Relaxed surfaces of Mo3C2 (Pnnm)

Miller indices refer to the conventional cell with roughly a = 5.2 Å, b = 14.7 Å, c = 3.0 Å. A slab's termination, or an adsorbate's site, needn't be the most stable one. Unless it was free, the lattice is the bulk crystal's, which may come from another functional.

A (101) slab (32 C and 48 Mo atoms), relaxed in r2SCAN:
80
Lattice="6.0429 0 0 0 14.606 0 0 0 27.7465" pbc="T T F"
Mo 0.117 10.822 7.688
Mo 3.138 11.087 7.688
C 4.506 9.582 8.097
C 1.485 12.327 8.097
Mo 3.046 8.57 9.246
Mo 0.024 13.339 9.246
Mo 5.994 8.56 9.278
Mo 2.973 13.349 9.278
C 4.506 0.129 9.8
C 1.485 7.174 9.8
Mo 1.444 10.926 9.898
Mo 4.466 10.983 9.898
C 1.476 0.011 9.985
C 4.497 7.292 9.985
C 3.004 9.799 10.823
C 6.025 12.11 10.823
Mo 0.002 1.112 10.895
Mo 2.958 1.116 10.924
Mo 3.024 6.191 10.895
Mo 5.98 6.187 10.924
C 1.495 2.581 11.5
C 4.516 4.722 11.5
Mo 1.395 8.599 11.69
Mo 4.589 8.621 11.723
Mo 1.568 13.288 11.723
Mo 4.416 13.31 11.69
Mo 0.045 3.648 12.505
Mo 3.066 3.655 12.505
C 2.998 0.012 12.575
C 6.018 -0.001 12.553
C 2.997 7.304 12.553
C 6.019 7.291 12.575
Mo 3.017 10.914 12.598
Mo 6.038 10.995 12.598
Mo 4.439 1.351 13.449
Mo 1.418 5.952 13.449
Mo 1.523 1.298 13.452
Mo 4.545 6.005 13.452
C 1.481 9.836 13.473
C 4.502 12.073 13.473
C 6.026 2.533 14.273
C 3.004 4.77 14.273
Mo 5.983 8.601 14.294
Mo 3.067 8.654 14.298
Mo 0.046 13.255 14.298
Mo 2.962 13.308 14.294
Mo 4.49 3.611 15.148
Mo 1.468 3.692 15.148
C 4.51 0.001 15.194
C 1.488 7.302 15.194
C 4.509 7.315 15.171
Mo 1.419 10.951 15.241
Mo 4.44 10.958 15.241
C 1.487 14.594 15.171
Mo 2.918 1.318 16.023
Mo 5.939 5.985 16.023
Mo 0.069 1.296 16.057
Mo 3.09 6.007 16.057
C 6.012 9.884 16.246
C 2.99 12.025 16.246
Mo 4.548 8.419 16.823
Mo 1.527 13.49 16.823
C 4.503 2.496 16.924
C 1.481 4.807 16.924
Mo 1.461 8.415 16.852
Mo 4.483 13.494 16.852
Mo 0.02 3.623 17.849
Mo 3.041 3.68 17.849
C 6.031 7.314 17.761
C 3.01 14.595 17.761
C 3 7.432 17.947
C 6.022 14.477 17.947
Mo 1.512 1.257 18.468
Mo 4.461 1.267 18.5
Mo 1.44 6.036 18.5
Mo 4.534 6.046 18.468
C 3 2.279 19.65
C 6.022 5.024 19.65
Mo 1.347 3.519 20.058
Mo 4.369 3.784 20.058

A (100) slab (16 C and 24 Mo atoms), relaxed in r2SCAN:
40
Lattice="3.0308 0 0 0 14.606 0 0 0 27.5373" pbc="T T F"
Mo 0 11.118 7.625
C 1.515 9.883 8.089
Mo 0 8.645 9.133
Mo 0 13.236 9.194
C 1.515 0.038 9.732
C 1.515 7.321 9.78
Mo 1.515 10.881 10.034
Mo 0 1.037 10.774
Mo 0 6.157 10.781
C 0 12.058 10.857
C 1.515 4.72 11.352
Mo 1.515 8.659 11.579
Mo 1.515 13.356 11.642
Mo 0 3.607 12.168
C 0 7.288 12.415
C 0 0 12.481
Mo 0 10.985 12.687
Mo 1.515 5.965 13.309
Mo 1.515 1.222 13.405
C 1.515 9.878 13.489
C 0 2.575 14.048
Mo 0 8.525 14.132
Mo 0 13.268 14.228
Mo 1.515 3.682 14.85
C 1.515 7.303 15.056
C 1.515 14.591 15.123
Mo 1.515 10.91 15.37
Mo 0 6.053 15.896
Mo 0 1.356 15.959
C 0 12.023 16.185
C 1.515 4.755 16.681
Mo 1.515 8.34 16.763
Mo 1.515 13.46 16.756
Mo 0 3.578 17.503
C 0 0.018 17.757
C 0 7.341 17.805
Mo 1.515 5.933 18.344
Mo 1.515 1.342 18.405
C 0 2.58 19.449
Mo 1.515 3.815 19.912

A (111) slab (32 C and 48 Mo atoms), relaxed in r2SCAN with the first 35 atoms held:
80
Lattice="6.0429 0 0 1.5201 14.8395 0 0 0 26.6768" pbc="T T F"
Mo 6.073 2.642 11.217
Mo 3.051 2.683 11.224
Mo 1.474 7.67 11.19
Mo 4.566 7.674 11.232
Mo 1.51 0.168 11.644
Mo 4.461 0.187 11.606
C 3.003 6.261 11.838
C 6.024 6.261 11.838
Mo 4.495 12.355 12.031
Mo 1.544 12.336 12.069
Mo 1.44 4.849 12.443
Mo 4.532 4.853 12.486
Mo 2.954 9.84 12.452
Mo 5.975 9.881 12.459
C 6.033 1.251 12.723
C 3.011 3.464 13.12
C 1.474 8.596 13.136
C 3.003 13.45 13.128
C 6.024 13.45 13.128
C 4.495 10.809 13.533
Mo 1.531 2.22 13.805
Mo 4.553 2.179 13.797
Mo 3.046 7.21 13.813
Mo 5.996 7.206 13.771
Mo 1.51 14.544 14.225
Mo 4.461 14.563 14.187
C 1.483 5.798 14.419
C 4.504 5.798 14.419
Mo 2.975 11.891 14.612
Mo 6.067 11.873 14.65
Mo 5.962 4.386 15.024
Mo 1.434 9.377 15.032
Mo 4.455 9.418 15.04
Mo 3.011 4.39 15.066
C 4.513 0.787 15.304
Mo 6.126 10.611 7.643
Mo 3.139 10.846 7.684
C 4.521 9.279 7.82
C 1.506 12.006 8.307
Mo 3.058 8.082 8.77
Mo 6.013 8.063 8.811
C 1.494 6.605 9.071
C 4.513 6.689 9.285
Mo 6.111 12.821 9.628
Mo 2.982 12.802 9.696
Mo 1.458 10.305 9.798
Mo 4.481 10.359 9.819
Mo 3.038 5.442 9.983
Mo 5.981 5.442 10.018
C 1.508 1.9 10.271
C 4.52 3.877 10.362
C 4.538 14.001 10.4
C 3.015 9.038 10.53
C 1.483 13.95 10.61
C 6.038 11.302 10.931
C 1.481 3.034 15.732
C 1.501 13.008 15.726
C 4.511 13.012 15.723
C 6.004 8.167 15.872
Mo 4.538 6.617 16.234
Mo 1.449 6.629 16.26
C 2.993 10.258 16.273
Mo 3.058 1.774 16.368
Mo 5.995 1.773 16.433
Mo 6.128 14.141 16.823
Mo 2.932 14.152 16.827
C 5.999 5.351 16.963
Mo 1.543 11.611 17.127
Mo 4.447 11.597 17.121
C 2.987 5.457 17.179
Mo 1.437 3.996 17.492
Mo 4.51 3.969 17.482
C 2.993 0.358 17.918
C 2.997 12.56 18.335
C 6.043 12.376 18.384
C 6.014 2.846 18.518
Mo 1.332 1.274 18.731
Mo 4.662 1.253 18.756
Mo 4.567 13.614 19.115
Mo 1.464 13.784 19.106

A (031) slab (32 C and 48 Mo atoms), relaxed in r2SCAN:
80
Lattice="5.2278 0 0 0 17.2049 0 0 0 24.872" pbc="T T F"
C 2.323 5.315 7.358
Mo 1.662 3.611 8.146
Mo 2.674 0.761 8.237
Mo 0.886 6.369 8.175
Mo 0.996 12.091 8.173
C 0.795 1.641 8.316
Mo 5.182 9.33 8.276
C 1.865 10.222 8.271
Mo 1.797 15.097 8.278
C 3.606 16.115 8.383
C 4.277 7.519 8.452
C 2.646 13.229 8.489
C 5.173 4.583 8.608
Mo 4.389 2.669 9.241
Mo 3.475 5.705 9.167
Mo 2.533 8.52 9.219
Mo 3.464 11.352 9.202
Mo 0.076 17.108 9.219
Mo 4.305 14.294 9.26
C 0.016 12.438 9.825
C 2.592 3.806 9.862
Mo 1.8 1.87 10.467
Mo 0.894 4.975 10.547
Mo 5.156 7.756 10.492
Mo 0.859 10.509 10.471
Mo 1.727 13.562 10.521
Mo 2.671 16.336 10.5
C 0.891 0.052 11.107
C 1.716 8.672 11.105
C 2.637 11.619 11.148
C 0.006 3.006 11.173
C 4.31 5.974 11.203
C 3.557 14.56 11.172
Mo 4.321 1.126 11.698
Mo 3.535 9.734 11.675
Mo 3.472 4.041 11.753
Mo 2.526 6.899 11.77
Mo 4.4 12.624 11.79
Mo 0.099 15.502 11.796
C 0.011 10.792 12.422
C 2.625 2.201 12.45
Mo 1.786 0.37 13.082
Mo 5.14 6.094 13.102
Mo 0.859 8.953 13.119
Mo 2.713 14.696 13.076
Mo 0.921 3.259 13.197
Mo 1.707 11.868 13.174
C 0.023 1.374 13.724
C 1.696 7.019 13.669
C 2.619 9.988 13.699
C 0.943 15.638 13.7
C 4.33 4.321 13.767
C 3.505 12.942 13.765
Mo 3.508 8.019 14.325
Mo 3.473 2.484 14.401
Mo 2.543 5.237 14.38
Mo 4.414 11.124 14.405
Mo 0.057 13.863 14.372
Mo 4.341 16.636 14.351
C 2.63 0.555 15.047
C 5.206 9.187 15.01
Mo 1.775 10.325 15.631
Mo 1.691 15.904 15.612
Mo 0.85 1.642 15.67
Mo 5.147 4.473 15.653
Mo 0.861 7.289 15.705
Mo 2.69 13.09 15.653
C 2.559 8.41 16.264
C 1.663 5.474 16.42
C 0.032 16.969 16.383
C 0.992 14.084 16.489
C 4.479 2.772 16.601
Mo 2.568 3.664 16.596
C 3.409 11.353 16.556
Mo 0.06 12.232 16.635
Mo 4.411 15.102 16.594
Mo 3.61 0.902 16.699
Mo 3.5 6.624 16.697
Mo 4.276 9.383 16.726
C 4.937 7.678 17.514
